Relaxed crystal structures

KSc3Te4 (R-3m), relaxed in r2SCAN:
{"group": "R-3m", "cell": {"a": 4.259, "c": 44.547}, "sites": [["K", "3b", 0, 0, 0.5], ["Sc", "3a", 0, 0, 0], ["Sc", "6c", 0, 0, 0.0761], ["Te", "6c", 0, 0, 0.3708], ["Te", "6c", 0, 0, 0.2216]]}

CsSc2Te4 (P2/m), relaxed in r2SCAN:
{"group": "P2/m", "cell": {"a": 6.948, "b": 4.141, "c": 9.841, "beta": 104.75}, "sites": [["Cs", "1f", 0, 0.5, 0.5], ["Sc", "1a", 0, 0, 0], ["Sc", "1e", 0.5, 0.5, 0], ["Te", "2m", 0.7275, 0, 0.1818], ["Te", "2n", 0.2323, 0.5, 0.1831]]}

NaSc2Te4 (P2/m), relaxed in r2SCAN:
{"group": "P2/m", "cell": {"a": 7.034, "b": 4.071, "c": 8.12, "beta": 106.83}, "sites": [["Na", "1f", 0, 0.5, 0.5], ["Sc", "1a", 0, 0, 0], ["Sc", "1e", 0.5, 0.5, 0], ["Te", "2m", 0.7384, 0, 0.2231], ["Te", "2n", 0.2444, 0.5, 0.2241]]}

KSc2Te4 (P2/m), relaxed in r2SCAN:
{"group": "P2/m", "cell": {"a": 6.964, "b": 4.113, "c": 9.066, "beta": 105.69}, "sites": [["K", "1f", 0, 0.5, 0.5], ["Sc", "1a", 0, 0, 0], ["Sc", "1e", 0.5, 0.5, 0], ["Te", "2m", 0.7324, 0, 0.199], ["Te", "2n", 0.2375, 0.5, 0.1999]]}

KSc2Te4 (R-3m), relaxed in r2SCAN:
{"group": "R-3m", "cell": {"a": 8.116, "c": 26.442}, "sites": [["K", "6c", 0, 0, 0.1675], ["Sc", "3a", 0, 0, 0], ["Sc", "9e", 0.5, 0, 0], ["Te", "6c", 0, 0, 0.3998], ["Te", "18h", 0.8338, 0.1662, 0.0659]]}

BaSc3Te6 (C2/m), relaxed in r2SCAN:
{"group": "C2/m", "cell": {"a": 7.101, "b": 12.3, "c": 8.762, "beta": 105.9}, "sites": [["Ba", "2d", 0, 0.5, 0.5], ["Sc", "2a", 0, 0, 0], ["Sc", "4g", 0, 0.3355, 0], ["Te", "4i", 0.7415, 0, 0.2051], ["Te", "8j", 0.2327, 0.1694, 0.2031]]}

SrSc3Te6 (C2/m), relaxed in PBEsol:
{"group": "C2/m", "cell": {"a": 6.936, "b": 12.015, "c": 8.247, "beta": 106.64}, "sites": [["Sr", "2d", 0, 0.5, 0.5], ["Sc", "2a", 0, 0, 0], ["Sc", "4g", 0, 0.3366, 0], ["Te", "4i", 0.75, 0, 0.2213], ["Te", "8j", 0.237, 0.1707, 0.2175]]}

PbSc3Te6 (C2/m), relaxed in PBEsol:
{"group": "C2/m", "cell": {"a": 6.907, "b": 12.018, "c": 8.041, "beta": 107.18}, "sites": [["Pb", "2d", 0, 0.5, 0.5], ["Sc", "2a", 0, 0, 0], ["Sc", "4g", 0, 0.3379, 0], ["Te", "4i", 0.7533, 0, 0.2303], ["Te", "8j", 0.2403, 0.1705, 0.2249]]}

KTlSc4Te8 (R3m), relaxed in PBEsol:
{"group": "R3m", "cell": {"a": 7.91, "c": 26.005}, "sites": [["K", "3a", 0, 0, 0.1675], ["Tl", "3a", 0, 0, 0.8328], ["Sc", "3a", 0, 0, 0.0009], ["Sc", "9b", 0.5003, 0.4997, -0.0005], ["Te", "3a", 0, 0, 0.4006], ["Te", "3a", 0, 0, 0.5979], ["Te", "9b", 0.8319, 0.1681, 0.0676], ["Te", "9b", 0.1642, 0.8358, 0.9322]]}

KTlSc3Te6 (C2), relaxed in PBEsol:
{"group": "C2", "cell": {"a": 6.976, "b": 12.12, "c": 8.7, "beta": 105.67}, "sites": [["K", "2b", 0, 0.1667, 0.5], ["Tl", "2b", 0, 0.8356, 0.5], ["Sc", "2a", 0, 0.0011, 0], ["Sc", "2a", 0, 0.332, 0], ["Sc", "2a", 0, 0.6698, 0], ["Te", "4c", 0.7309, -0.0006, 0.2034], ["Te", "4c", 0.2402, 0.1663, 0.2056], ["Te", "4c", 0.2354, 0.8371, 0.2053]]}

KTlSc4Te8 (C2/m), relaxed in PBEsol:
{"group": "C2/m", "cell": {"a": 13.629, "b": 7.985, "c": 8.857, "beta": 105.2}, "sites": [["K", "2c", 0, 0, 0.5], ["Tl", "2d", 0, 0.5, 0.5], ["Sc", "4g", 0, 0.2505, 0], ["Sc", "4i", 0.2498, 0, -0.0021], ["Te", "8j", 0.3662, 0.2462, 0.2052], ["Te", "4i", 0.1201, 0, 0.204], ["Te", "4i", 0.6184, 0, 0.2081]]}

PbSc3Te6 (C2/m), relaxed in r2SCAN:
{"group": "C2/m", "cell": {"a": 7.093, "b": 12.271, "c": 8.095, "beta": 107.24}, "sites": [["Pb", "2d", 0, 0.5, 0.5], ["Sc", "2a", 0, 0, 0], ["Sc", "4g", 0, 0.3368, 0], ["Te", "4i", 0.7476, 0, 0.2257], ["Te", "8j", 0.2399, 0.1689, 0.2219]]}

PbSc3Te6 (R-3), relaxed in r2SCAN:
{"group": "R-3", "cell": {"a": 7.084, "c": 23.56}, "sites": [["Pb", "3b", 0, 0, 0.5], ["Sc", "3a", 0, 0, 0], ["Sc", "6c", 0, 0, 0.332], ["Te", "18f", 0.3322, 0.002, 0.0734]]}

PbSc3Te6 (R-3), relaxed in r2SCAN:
{"group": "R-3", "cell": {"a": 7.394, "c": 40.654}, "sites": [["Pb", "6c", 0, 0, 0.0913], ["Sc", "3a", 0, 0, 0], ["Sc", "3b", 0, 0, 0.5], ["Sc", "6c", 0, 0, 0.2544], ["Sc", "6c", 0, 0, 0.4113], ["Te", "18f", 0.0019, 0.3842, 0.8761], ["Te", "18f", -0.0021, 0.6677, 0.2934]]}

PbSc3Te6 (C2/m), relaxed in r2SCAN:
{"group": "C2/m", "cell": {"a": 18.767, "b": 4.208, "c": 17.889, "beta": 103.07}, "sites": [["Pb", "4i", 0.2923, 0, 0.244], ["Sc", "4i", 0.0551, 0, 0.2366], ["Sc", "4i", 0.6767, 0, 0.4143], ["Sc", "4i", 0.6441, 0, 0.9668], ["Te", "4i", 0.0714, 0, 0.0451], ["Te", "4i", 0.449, 0, 0.1859], ["Te", "4i", 0.664, 0, 0.2457], ["Te", "4i", 0.2914, 0, 0.4203], ["Te", "4i", 0.9354, 0, 0.6068], ["Te", "4i", 0.7735, 0, 0.0925]]}
